Relaxed structures from a DFT study of Ga on Si's site next to Ga on Si's site in Si (Fd-3m)

They can include metastable forms, forms that only their symmetry keeps from distorting, and reference structures, such as a clean host or a free molecule. Many lattices were held, and may come from another functional. Learned potentials proposed many of the starting structures, and made any amorphous part.

A supercell with the defect (2 Ga and 214 Si atoms), relaxed in r2SCAN:
216
Lattice="16.3327 0 0 0 0 16.3327 0 -16.3327 0" pbc="T T T"
Si 0.68 -15.652 0.681
Si 6.131 -15.65 0.685
Si 11.572 -15.653 0.675
Si 3.404 -12.927 0.682
Si 8.848 -12.93 0.679
Si 14.291 -12.935 0.676
Si 0.683 -10.208 0.681
Si 6.125 -10.208 0.681
Si 11.569 -10.21 0.679
Si 3.403 -7.484 0.684
Si 8.846 -7.486 0.681
Si 14.289 -7.493 0.684
Si 0.68 -4.765 0.682
Si 6.123 -4.764 0.684
Si 11.566 -4.766 0.682
Si 3.403 -2.042 0.682
Si 8.846 -2.041 0.682
Si 14.29 -2.042 0.681
Si 4.766 -14.289 2.04
Si 10.21 -14.291 2.038
Si 15.652 -14.29 2.04
Si 2.044 -11.562 2.038
Si 7.486 -11.569 2.041
Si 12.93 -11.571 2.038
Si 4.764 -8.845 2.043
Si 10.208 -8.847 2.041
Si 15.65 -8.847 2.041
Si 2.042 -6.12 2.046
Si 7.484 -6.124 2.043
Si 12.928 -6.128 2.04
Si 4.761 -3.402 2.046
Si 10.201 -3.405 2.037
Si 15.652 -3.403 2.041
Si 2.042 -0.68 2.041
Si 7.487 -0.681 2.04
Si 12.929 -0.68 2.039
Si 8.842 -15.65 3.396
Si 14.29 -15.652 3.402
Si 3.403 -15.648 3.399
Si 0.68 -12.917 3.389
Si 6.124 -12.928 3.403
Si 11.569 -12.93 3.4
Si 3.403 -10.204 3.405
Si 8.846 -10.208 3.402
Si 14.289 -10.205 3.397
Si 0.682 -7.485 3.403
Si 6.122 -7.483 3.405
Si 11.567 -7.486 3.403
Si 3.395 -4.755 3.415
Si 8.843 -4.764 3.404
Si 14.287 -4.765 3.399
Si 0.678 -2.039 3.402
Si 6.127 -2.041 3.4
Si 11.554 -2.041 3.388
Si 2.044 -14.27 4.742
Si 12.908 -3.404 4.74
Si 10.194 -0.681 4.749
Si 7.487 -14.289 4.761
Si 12.929 -14.289 4.761
Si 4.764 -11.566 4.763
Si 10.208 -11.569 4.762
Si 15.653 -11.555 4.75
Si 2.042 -8.841 4.768
Si 7.484 -8.845 4.764
Si 12.929 -8.848 4.761
Si 4.759 -6.119 4.769
Si 10.205 -6.125 4.763
Si 15.646 -6.124 4.763
Si 2.031 -3.386 4.782
Si 7.481 -3.402 4.766
Si 4.771 -0.673 4.756
Si 15.652 -0.679 4.763
Si 11.546 -15.651 6.103
Si 0.684 -15.621 6.094
Si 6.129 -15.648 6.124
Si 3.404 -12.927 6.123
Si 8.845 -12.927 6.123
Si 14.29 -12.91 6.104
Si 0.68 -10.206 6.124
Si 6.122 -10.204 6.125
Si 11.567 -10.207 6.124
Si 3.393 -7.471 6.134
Si 8.843 -7.484 6.124
Si 14.288 -7.489 6.125
Si 0.66 -4.75 6.135
Si 6.113 -4.755 6.133
Si 11.566 -4.765 6.123
Si 3.404 -2.015 6.123
Si 8.845 -2.042 6.124
Si 14.257 -2.043 6.092
Si 4.786 -14.27 7.484
Si 10.204 -14.29 7.482
Si 15.653 -14.262 7.452
Si 2.043 -11.568 7.485
Si 7.489 -11.562 7.483
Si 12.931 -11.566 7.482
Si 4.759 -8.841 7.486
Si 10.202 -8.85 7.484
Si 15.652 -8.846 7.485
Si 2.026 -6.103 7.501
Si 7.481 -6.12 7.486
Si 12.909 -6.145 7.485
Si 4.745 -3.386 7.496
Si 10.207 -3.403 7.485
Si 15.554 -3.408 7.479
Si 7.486 -0.68 7.485
Si 12.897 -0.68 7.451
Si 2.062 -0.593 7.466
Si 14.284 -15.646 8.748
Ga 0.817 -2.168 8.71
Si 8.847 -15.652 8.847
Si 3.434 -15.621 8.844
Si 0.682 -12.93 8.845
Si 6.138 -12.917 8.847
Si 11.569 -12.931 8.841
Si 3.403 -10.206 8.847
Si 8.846 -10.208 8.844
Si 14.291 -10.208 8.847
Si 6.124 -7.485 8.846
Si 11.556 -7.499 8.848
Si 8.845 -4.765 8.847
Si 14.258 -4.793 8.848
Si 6.125 -2.039 8.85
Si 11.569 -2.043 8.846
Si 0.677 -7.486 8.85
Si 3.393 -4.75 8.868
Si 2.075 -14.262 10.207
Si 7.487 -14.29 10.208
Si 12.94 -14.305 10.187
Si 4.777 -11.555 10.207
Si 10.209 -11.569 10.209
Si 15.656 -11.568 10.204
Si 2.042 -8.846 10.208
Si 7.486 -8.847 10.21
Si 12.93 -8.848 10.208
Si 4.764 -6.124 10.214
Si 10.195 -6.138 10.207
Si 15.651 -6.124 10.209
Si 7.486 -3.403 10.208
Si 12.9 -3.433 10.211
Si 4.764 -0.679 10.208
Si 10.207 -0.683 10.205
Si 2.049 -3.408 10.306
Ga 15.516 -0.554 10.343
Si 6.126 -15.652 11.57
Si 11.588 -15.669 11.559
Si 0.779 -15.646 11.576
Si 14.307 -12.952 11.553
Si 3.424 -12.91 11.57
Si 8.852 -12.935 11.569
Si 0.681 -10.208 11.569
Si 6.131 -10.205 11.571
Si 11.574 -10.214 11.569
Si 3.402 -7.489 11.572
Si 8.844 -7.493 11.571
Si 14.29 -7.487 11.57
Si 0.679 -4.793 11.602
Si 6.129 -4.765 11.573
Si 11.547 -4.784 11.571
Si 14.272 -2.128 11.588
Si 3.435 -2.042 11.603
Si 8.847 -2.042 11.57
Si 4.767 -14.289 12.931
Si 10.22 -14.3 12.922
Si 15.673 -14.305 12.92
Si 2.045 -11.566 12.93
Si 7.49 -11.571 12.93
Si 12.94 -11.584 12.92
Si 10.211 -8.851 12.93
Si 4.766 -8.848 12.931
Si 15.652 -8.848 12.93
Si 7.487 -6.128 12.932
Si 12.929 -6.127 12.931
Si 10.204 -3.407 12.931
Si 7.488 -0.68 12.931
Si 12.929 -0.707 12.931
Si 2.043 -6.145 12.951
Si 4.787 -3.404 12.952
Si 15.649 -3.433 12.96
Si 2.076 -0.679 12.962
Si 3.424 -15.651 14.314
Si 8.852 -15.653 14.288
Si 14.301 -15.669 14.272
Si 0.687 -12.931 14.291
Si 6.128 -12.93 14.292
Si 11.574 -12.936 14.286
Si 3.404 -10.207 14.294
Si 8.848 -10.21 14.291
Si 14.291 -10.214 14.286
Si 0.679 -7.499 14.305
Si 6.124 -7.486 14.293
Si 11.569 -7.489 14.291
Si 3.404 -4.765 14.294
Si 8.845 -4.766 14.294
Si 14.289 -4.784 14.313
Si 0.681 -2.043 14.291
Si 6.139 -2.041 14.305
Si 11.561 -2.049 14.299
Si 12.938 -14.3 15.64
Si 10.211 -11.571 15.649
Si 12.93 -8.851 15.65
Si 2.045 -14.29 15.656
Si 7.49 -14.291 15.65
Si 4.765 -11.569 15.652
Si 15.651 -11.569 15.651
Si 2.044 -8.85 15.658
Si 7.486 -8.847 15.652
Si 4.764 -6.125 15.655
Si 10.208 -6.126 15.652
Si 15.653 -6.138 15.665
Si 2.043 -3.403 15.653
Si 7.491 -3.405 15.659
Si 12.929 -3.407 15.656
Si 4.778 -0.681 15.666
Si 10.206 -0.682 15.654
Si 15.655 -0.683 15.653
